Relaxed structures: Fm-3m Ca(111) on P-3m1 Sb2Te(0001)

4 cells of Ca(111) on 3 of Sb2Te(0001), with [1-10] along [1-100]; the film is strained by −4.9% and −4.9% in the plane and +0.5% along its normal. The learned potential PET-MAD placed the film on the substrate, for up to three pairs of terminations. DFT then relaxed up to 6 Å on each side of the interface, with the rest of the substrate held and the rest of the film rigid, and the same atoms of each slab alone.

The interface (Ca16Sb18Te9), relaxed in r2SCAN+rVV10:
43
Lattice="0 7.4751 0 -6.4736 -3.7375 0 0 0 40.96" pbc="T T F"
Sb -6.469 -3.735 6.796
Sb -4.311 0.003 6.796
Sb -2.154 3.74 6.796
Sb -6.468 -1.238 8.312
Sb -2.152 -1.238 8.312
Sb -4.31 2.499 8.312
Sb -4.319 -2.494 10.613
Sb -2.162 1.243 10.613
Sb -0.004 4.981 10.613
Sb -4.316 0 12.127
Sb 0 0 12.127
Sb -2.158 3.737 12.127
Te -2.158 -1.246 14.678
Te -4.316 2.492 14.678
Te 0 2.492 14.678
Sb -4.316 -2.492 16.369
Sb -2.158 1.246 16.369
Sb 0 4.983 16.369
Te -4.302 0.016 18.389
Te -0.011 -0.001 18.395
Te -2.154 3.719 18.389
Sb -2.161 -1.222 20.19
Sb -4.287 2.478 20.206
Sb -0.019 2.478 20.187
Te -2.15 1.243 21.967
Te -4.342 -2.477 22.192
Te -0.028 4.992 22.173
Ca -5.447 3.123 24.45
Ca -5.48 -0.615 24.457
Ca -2.191 5.029 24.456
Ca -2.232 1.271 24.996
Ca -4.362 -2.473 27.688
Ca -1.108 -0.626 27.839
Ca -4.404 1.262 27.845
Ca -1.116 3.166 27.842
Ca -3.281 -0.598 31.031
Ca -0.044 1.271 31.031
Ca -3.281 3.14 31.031
Ca -0.044 5.009 31.031
Ca -5.438 -0.595 34.214
Ca -2.201 1.273 34.214
Ca -5.438 3.142 34.214
Ca -2.201 5.011 34.214

The strained slab of Fm-3m Ca(111) alone (Ca16), relaxed in r2SCAN+rVV10:
16
Lattice="0 7.4751 0 -6.4736 -3.7375 0 0 0 23.04" pbc="T T F"
Ca -5.438 -0.584 6.661
Ca -2.199 1.284 6.67
Ca -5.436 3.153 6.659
Ca -2.2 5.023 6.66
Ca -4.355 -2.458 9.862
Ca -1.118 -0.59 9.864
Ca -4.355 1.28 9.863
Ca -1.118 3.149 9.865
Ca -3.271 -0.593 13.126
Ca -0.034 1.276 13.126
Ca -3.271 3.144 13.126
Ca -0.034 5.013 13.126
Ca -5.427 -0.591 16.309
Ca -2.19 1.278 16.309
Ca -5.427 3.147 16.309
Ca -2.19 5.015 16.309

The interface (Ca16Sb18Te9), relaxed in r2SCAN+rVV10:
43
Lattice="0 7.4751 0 -6.4736 -3.7375 0 0 0 40.32" pbc="T T F"
Te -2.158 -1.245 6.562
Te -4.315 2.493 6.562
Te 0 2.493 6.562
Sb -4.311 -2.487 8.24
Sb -6.469 1.25 8.24
Sb -2.153 1.25 8.24
Te -4.315 0.002 10.204
Te 0.001 0.002 10.204
Te -2.157 3.739 10.204
Sb -2.158 -1.246 12.123
Sb -4.316 2.492 12.123
Sb 0 2.492 12.123
Te -4.316 -2.492 13.813
Te -2.158 1.246 13.813
Te 0 4.983 13.813
Sb -4.316 0 16.364
Sb 0 0 16.364
Sb -2.158 3.737 16.364
Sb -6.468 -1.241 17.906
Sb -4.304 2.488 17.906
Sb -2.163 6.222 17.911
Sb -4.37 -2.508 20.075
Sb -2.136 1.235 20.082
Sb -0.014 5.037 20.076
Sb -4.324 -0.001 21.599
Sb -2.161 3.757 21.59
Sb -0.02 0 21.785
Ca -3.332 -1.881 24.049
Ca -6.457 0.172 24.031
Ca -3.131 1.825 24.021
Ca -6.462 -3.685 24.795
Ca -2.143 3.758 27.296
Ca -5.373 -1.786 27.55
Ca -2.19 0.001 27.542
Ca -5.335 1.866 27.529
Ca -4.296 0.027 30.712
Ca -1.059 1.896 30.712
Ca -4.296 3.765 30.712
Ca -1.059 5.633 30.712
Ca -6.452 -3.708 33.896
Ca -3.216 -1.839 33.896
Ca -6.452 0.029 33.896
Ca -3.216 1.898 33.896
